Relaxed surfaces of Ra5Rh14B10 (Fmmm)

Miller indices refer to the conventional cell with roughly a = 5.9 Å, b = 10.3 Å, c = 30.2 Å. A slab's termination, or an adsorbate's site, needn't be the most stable one. Unless it was free, the lattice is the bulk crystal's, which may come from another functional.

A (117) slab (40 B, 20 Ra and 56 Rh atoms), relaxed in r2SCAN with the first 40 atoms held:
116
Lattice="5.8768 0 0 -1.8621 22.8913 0 0 0 28.7451" pbc="T T F"
Rh 0.964 18.302 12.286
Rh 3.902 18.309 12.294
B -0.369 6.589 12.558
Rh -0.337 8.74 12.584
B -0.404 10.998 12.651
Ra -0.449 15.43 12.764
B -0.494 19.863 12.877
Rh -0.561 22.121 12.944
B 1.333 1.38 12.97
Rh 1.076 12.552 13.234
Rh 4.015 12.559 13.242
Rh 2.714 3.02 13.568
Ra 2.602 9.572 13.582
B 2.746 5.243 13.681
B 2.518 14.148 13.833
Rh 2.489 16.38 13.903
B 2.422 18.603 13.928
Rh 1.189 6.797 14.175
Rh 4.127 6.811 14.192
Ra 4.239 0.439 14.394
Ra -0.225 3.673 14.351
Rh 0.964 20.207 14.57
Rh 3.902 20.193 14.553
B -0.269 8.4 14.818
Rh -0.337 10.623 14.842
B -0.366 12.855 14.912
B -0.593 21.76 15.064
Rh 1.301 1.092 15.177
Ra -0.449 17.431 15.163
Rh 4.015 14.445 15.503
Rh 1.076 14.451 15.511
B 2.682 2.732 15.775
Rh 2.714 4.882 15.801
B 2.646 7.141 15.868
Ra 2.602 11.573 15.981
B 2.557 16.005 16.094
Rh 2.489 18.264 16.161
B 2.522 20.414 16.187
Rh 1.189 8.701 16.459
Rh 4.127 8.694 16.451
Ra 3.996 8.229 7.495
Ra 1.392 1.826 7.966
Ra 3.098 18.821 8.018
Rh -0.385 5.329 8.292
Rh 2.601 5.447 8.429
B 0.983 6.778 8.633
B -0.5 20.915 8.666
Rh 0.231 18.974 8.783
Rh 0.947 8.95 8.974
B -0.435 17.087 9.048
Ra -0.42 13.254 9.221
Rh 0.931 22.23 9.319
Rh 3.926 22.267 9.259
B 4.243 0.949 9.567
B 2.404 10.35 9.574
Rh 2.516 12.713 9.708
B 2.502 14.819 9.659
Rh 4.171 3.041 9.825
B 4.152 5.26 9.779
Rh 1.228 16.464 10.071
Rh 3.912 16.408 10.158
Rh -0.417 6.978 10.433
B -0.422 9.15 10.473
B -0.498 18.049 10.596
B -0.595 22.559 10.777
Ra 1.169 4.081 10.902
Rh 4.012 10.705 10.906
Rh -0.539 20.304 10.862
Rh 0.971 10.825 11.035
Ra 2.556 7.505 11.089
Rh 2.721 1.201 11.382
Rh 5.657 1.223 11.412
B 2.529 12.275 11.685
Rh 2.487 14.514 11.748
Ra 2.402 20.992 11.668
B 4.073 2.797 11.837
B 2.479 16.736 11.768
Rh 4.12 5 12.01
Rh 3.91 22.003 16.735
B -0.059 1.315 16.908
B -0.326 10.268 16.977
Rh -0.334 12.489 16.997
Ra -0.25 6.011 17.077
B -0.377 14.728 17.06
Rh 4.235 2.889 17.333
Rh 1.294 2.911 17.363
Rh 1.182 16.178 17.71
Ra -0.403 19.498 17.656
Ra 2.846 0.031 17.843
Rh 4.018 16.298 17.839
Rh 2.691 6.7 17.883
B 2.747 4.444 17.968
B 2.65 8.954 18.149
B 2.575 17.854 18.272
Rh 2.569 20.025 18.312
Rh 4.117 10.595 18.587
Rh 0.925 10.54 18.674
Rh 5.721 1.071 18.92
Rh -0.364 14.29 19.037
B 3.877 21.743 18.966
B -0.349 12.185 19.086
B -0.229 3.163 19.178
B -0.251 16.653 19.171
Rh 1.222 4.773 19.426
Rh 4.103 4.736 19.486
Ra 2.572 13.749 19.524
B 2.587 9.916 19.697
Rh 1.205 18.053 19.771
Rh 1.922 8.029 19.962
B 2.653 6.088 20.079
B 1.17 20.226 20.112
Rh -0.448 21.557 20.316
Rh 2.538 21.674 20.453
Ra 4.931 8.182 20.727
Ra 2.623 2.286 20.779
Ra 4.033 18.774 21.25

A (117) slab (40 B, 20 Ra and 56 Rh atoms), relaxed in r2SCAN with the first 42 atoms held:
116
Lattice="5.8768 0 0 -1.8621 22.8913 0 0 0 28.4614" pbc="T T F"
Ra -0.225 11.757 12.003
Ra 1.189 14.992 11.96
Rh 1.301 8.62 12.162
Rh 4.239 8.634 12.179
B 1.144 19.719 12.426
B 2.91 1.282 12.521
Rh 1.076 21.942 12.451
B 2.682 10.187 12.673
Ra 2.826 5.859 12.772
Rh 2.714 12.41 12.785
Rh 1.413 2.872 13.112
Rh 4.351 2.878 13.12
B 4.095 14.05 13.384
Rh 4.127 16.2 13.409
B 4.059 18.459 13.477
Ra 0 0 13.59
B -0.045 4.432 13.703
Rh -0.112 6.691 13.77
B -0.08 8.841 13.796
Rh -0.337 20.013 14.059
Rh 2.602 20.019 14.067
Rh 1.301 10.481 14.394
Ra 1.189 17.033 14.407
B 1.333 12.704 14.506
Rh 2.938 0.95 14.729
B 1.105 21.609 14.659
B 2.871 3.172 14.753
Rh -0.225 14.257 15.001
Rh 2.714 14.272 15.018
Ra 2.826 7.9 15.22
Ra 4.239 11.134 15.177
Rh 1.413 4.776 15.396
Rh 4.351 4.762 15.379
B 4.194 15.861 15.643
Rh 4.127 18.084 15.668
B 4.098 20.316 15.738
B -0.144 6.33 15.89
Ra 0 2.001 15.989
Rh -0.112 8.552 16.002
Rh -0.337 21.912 16.337
Rh 2.602 21.906 16.329
B 1.269 10.193 16.601
Ra 2.876 0.382 6.513
Ra 3.467 19.221 7.523
Ra 2.473 15.229 8.083
Ra 0.38 9.292 8.205
Rh 0.555 18.374 8.296
B 0.45 20.361 8.275
Rh 3.377 9.292 8.592
B 2.761 11.313 8.625
Rh -0.304 22.173 8.799
Rh 2.561 22.277 8.783
B 2.773 7.402 8.923
Rh 1.283 12.594 9.232
Rh 4.283 12.58 9.209
B -0.01 0.703 9.308
Ra 2.867 3.697 9.444
B -0.533 14.369 9.396
B -0.09 5.129 9.546
Rh -0.065 3.013 9.565
Rh -0.554 16.369 9.655
Rh 4.459 6.795 9.946
Rh 1.267 6.724 10.056
B 1.058 17.856 10.178
Rh 1.156 20.128 10.292
B 1.123 22.394 10.322
B 2.81 8.336 10.481
Rh 2.769 10.614 10.716
B 2.822 12.731 10.656
Rh 1.471 1.091 10.897
Rh 4.322 1.107 10.933
Ra 4.076 20.693 11.022
Rh 4.044 14.439 11.223
B 4.043 16.59 11.239
B -0.036 2.581 11.545
Rh -0.131 4.831 11.626
B -0.174 7.064 11.636
Rh 2.596 18.095 11.743
Rh -0.318 18.143 11.87
Rh 1.265 12.325 16.578
B 1.201 14.569 16.72
B 2.974 0.575 16.849
Rh 2.932 2.798 16.87
B 2.947 5.045 16.952
Ra 1.166 19.309 17.069
Rh -0.257 16.119 17.231
Rh 2.686 16.123 17.236
Rh 4.384 6.617 17.492
B 4.443 8.798 17.597
Ra 4.168 13.366 17.833
B 4.131 17.668 17.822
Rh 4.111 19.907 17.754
B -1.795 22.16 18.022
Rh 2.711 10.32 18.064
Rh -0.172 10.363 18.117
Rh 1.556 0.889 18.49
Rh 4.236 0.838 18.559
B 1.406 11.982 18.838
Rh 1.196 14.271 18.776
Rh 3.161 4.635 18.92
B 3.073 2.489 18.952
B 1.228 16.388 18.958
Ra 0.246 4.173 19.207
Rh 2.669 17.991 19.324
Rh -0.363 17.907 19.358
B 3.748 6.497 19.527
Rh 4.104 8.455 19.524
B 0.025 0.206 19.585
B 4.264 10.84 19.766
Rh 3.367 21.219 19.851
B 4.141 19.301 19.98
Rh -0.08 12.082 20.235
Rh 2.74 11.978 20.355
Ra 1.201 8.789 20.52
Ra 0.498 21.406 20.705
Ra 4.013 15.588 20.78

A (012) slab (30 B, 15 Ra and 42 Rh atoms), relaxed in r2SCAN with the first 31 atoms held:
87
Lattice="5.7634 0 0 2.8817 17.8849 0 0 0 28.2069" pbc="T T F"
Rh 5.763 10.811 11.85
B 2.882 16.391 12.158
Rh 4.323 14.7 12.257
Rh 7.204 14.7 12.257
B 5.763 13.002 12.414
Rh 5.763 0.711 12.659
Ra 2.882 9.457 12.796
B 5.763 6.223 12.875
Rh 1.441 4.542 13.106
Rh 4.323 4.542 13.106
B 5.763 2.861 13.336
Ra 5.763 17.512 13.416
Rh 5.763 8.373 13.553
B 2.882 13.968 13.797
Rh 4.323 12.269 13.955
Rh 7.204 12.269 13.955
B 5.763 10.578 14.053
Rh 2.882 16.158 14.362
B 2.882 3.748 14.605
Ra 2.882 6.845 14.621
Rh 1.441 2.16 14.771
Rh 4.323 2.16 14.771
B 5.763 0.423 14.901
Ra 5.763 14.951 15.205
B 2.882 11.595 15.509
Rh 4.323 9.858 15.64
Rh 7.204 9.858 15.64
Ra 5.763 5.173 15.789
B 5.763 8.27 15.805
Rh 2.882 13.744 16.048
B 2.882 1.44 16.357
Ra 5.758 9.053 7.059
Ra 2.885 15.31 7.865
B 5.788 13.397 8.183
B 2.884 2.266 8.322
Rh 4.413 11.637 8.305
Rh 7.106 11.637 8.305
B 2.882 10.297 8.604
Rh 1.417 1.018 8.705
Rh 4.35 1.018 8.705
Rh 5.767 15.403 8.784
B 5.765 17.546 9.131
Ra 5.764 4.437 9.513
Rh 2.882 5.561 9.672
B 5.761 10.975 9.693
Rh 4.302 9.184 9.808
Rh 7.228 9.18 9.805
B 2.882 7.622 10.019
B 5.765 0.768 10.342
Rh 5.761 13.187 10.298
Rh 4.277 16.967 10.622
Rh 7.251 16.966 10.622
B 5.763 15.346 10.809
Ra 2.88 12.363 10.886
B 5.766 8.641 11.345
Ra 2.882 2.278 11.357
Rh 1.387 6.92 11.485
Rh 4.378 6.921 11.484
B 2.882 5.375 11.714
Rh 4.293 17.698 16.41
Rh 7.234 17.698 16.41
B 2.882 16.009 16.543
Rh 2.882 3.466 16.722
Ra 5.763 12.213 17.024
B 2.882 9.296 17.178
Rh 1.398 7.796 17.467
Rh 4.366 7.795 17.467
Rh 2.881 11.263 17.767
B 5.763 16.945 17.849
B 2.882 6.417 17.909
Rh 4.277 15.372 18.011
Rh 7.25 15.372 18.011
B 2.882 13.68 18.204
Rh 2.883 1.285 18.404
Ra 5.764 1.838 18.627
Rh 1.508 5.169 18.611
Rh 4.255 5.169 18.611
B 5.763 6.556 18.582
B 2.883 3.374 18.781
Rh 4.313 13.089 19.59
Rh 7.214 13.089 19.59
B 5.763 14.718 19.575
Ra 5.763 9.732 19.754
B 2.881 11.686 19.795
Rh 5.763 16.736 19.865
Ra 2.881 15.647 20.994
Ra 2.881 5.238 21.212

A (115) slab (30 B, 15 Ra and 42 Rh atoms), relaxed in r2SCAN with the first 29 atoms held:
87
Lattice="5.8768 0 0 1.1885 19.3036 0 0 0 26.8526" pbc="T T F"
Ra 4.239 13.663 11.775
Ra 5.877 2.373 12.025
B 2.971 5.484 12.537
B 1.272 17.122 12.539
B 4.384 9.412 12.594
Rh 2.826 11.026 12.822
Rh 5.765 11.042 12.837
Rh 1.301 14.91 12.843
Rh 2.938 3.36 12.87
Rh 4.351 7.201 12.854
Rh 2.714 18.796 12.864
Rh 5.652 18.788 12.858
B 3.006 1.122 13.18
B 1.368 12.714 13.189
Ra 1.413 7.975 13.517
Ra 4.239 16.036 13.807
Ra 5.877 4.793 14.098
B 0.045 0.054 14.426
B 4.284 11.647 14.435
Rh 4.351 9.409 14.744
Rh 1.525 1.726 14.778
Rh 4.464 1.743 14.792
Rh 2.938 5.567 14.761
Rh 2.826 13.284 14.757
Rh 5.765 13.276 14.75
Rh 1.301 17.162 14.772
B 2.906 3.357 15.021
B 4.319 7.284 15.078
B 1.33 14.95 15.075
Ra 1.191 15.728 7.011
Ra 2.87 4.954 7.661
Ra 3.84 11.612 8.197
B 5.962 8.784 8.904
B 0.855 12.71 8.917
B 3.056 1.137 8.958
Rh 5.853 6.797 9.233
Rh 5.749 14.502 9.217
Rh 2.712 14.581 9.189
Rh 1.505 2.819 9.253
Rh 4.287 2.874 9.275
Rh 0.837 10.672 9.27
Rh 4.205 18.339 9.304
Ra 1.255 19.128 9.281
B 5.85 4.331 9.47
B 4.196 16.003 9.456
Ra 2.9 8.091 9.929
B 2.868 3.407 10.676
B 1.287 15.02 10.672
Rh 1.483 5.118 10.948
Rh 4.348 5.114 10.952
Rh 5.699 8.903 11.045
Rh 1.356 12.75 11
Rh 2.688 16.686 10.979
Rh 5.717 16.675 10.951
Rh 2.954 1.143 11.066
B 5.696 6.729 11.226
B 1.243 10.593 11.28
B 4.191 18.259 11.342
Ra 1.431 10.732 15.837
Ra 4.18 18.601 16.053
B 4.279 13.825 16.234
B 6.01 2.233 16.275
B 1.633 6.075 16.312
Rh 1.56 3.916 16.522
Rh 5.782 7.657 16.547
Rh 2.892 7.7 16.608
Rh 4.385 11.6 16.577
Rh 2.725 15.415 16.6
Rh 5.73 15.384 16.589
Rh 1.232 19.281 16.611
B 4.486 9.38 16.949
B 1.217 17.069 16.95
B 1.452 8.504 18.064
B 4.206 16.077 18.116
Rh 4.11 13.744 18.247
Rh 0.652 2.093 18.258
Rh 1.325 6.02 18.272
Rh 5.856 9.791 18.446
Rh 3.092 9.883 18.381
B 0.857 0.069 18.54
Ra 3.671 2.341 18.516
Rh 5.693 17.338 18.469
Rh 2.536 17.452 18.476
B 1.042 4.112 18.59
B 3.831 11.756 18.609
Ra 1.143 13.623 19.025
Ra 4.348 6.965 19.391

A (001) slab (20 B, 10 Ra and 28 Rh atoms), relaxed in r2SCAN:
58
Lattice="5.7634 0 0 0 10.2435 0 0 0 30.5809" pbc="T T F"
Ra 0 0.23 8.327
Ra 2.882 4.892 8.327
Rh 1.441 7.683 8.324
Rh 4.323 7.683 8.324
B 0 6.904 9.501
B 2.882 8.462 9.501
B 2.882 1.599 9.796
B 0 3.522 9.796
Rh 1.441 2.561 10.839
Rh 4.323 2.561 10.839
Rh 0 5.201 10.852
Rh 2.882 10.165 10.852
Rh 1.441 7.683 11.066
Rh 4.323 7.683 11.066
Ra 2.882 5.129 11.999
Ra 0 10.236 11.999
B 2.882 1.667 12.405
B 0 3.455 12.405
B 0 6.898 12.455
B 2.882 8.468 12.455
Rh 1.441 2.561 13.762
Rh 4.323 2.561 13.762
Rh 0 5.123 13.814
Rh 2.882 10.242 13.814
Rh 1.441 7.683 13.92
Rh 4.323 7.683 13.92
B 2.882 1.705 15.242
B 0 3.417 15.242
Ra 0 0 15.29
Ra 2.882 5.122 15.29
B 0 6.827 15.339
B 2.882 8.539 15.339
Rh 1.441 2.561 16.661
Rh 4.323 2.561 16.661
Rh 2.882 0.002 16.767
Rh 0 5.12 16.767
Rh 1.441 7.683 16.819
Rh 4.323 7.683 16.819
B 2.882 1.776 18.126
B 0 3.346 18.126
B 0 6.788 18.175
B 2.882 8.577 18.175
Ra 0 0.008 18.581
Ra 2.882 5.114 18.581
Rh 1.441 2.561 19.515
Rh 4.323 2.561 19.515
Rh 2.882 0.079 19.729
Rh 0 5.043 19.729
Rh 1.441 7.683 19.742
Rh 4.323 7.683 19.742
B 0 6.721 20.785
B 2.882 8.644 20.785
B 2.882 1.782 21.08
B 0 3.34 21.08
Rh 1.441 2.561 22.257
Rh 4.323 2.561 22.257
Ra 2.882 5.352 22.254
Ra 0 10.013 22.254
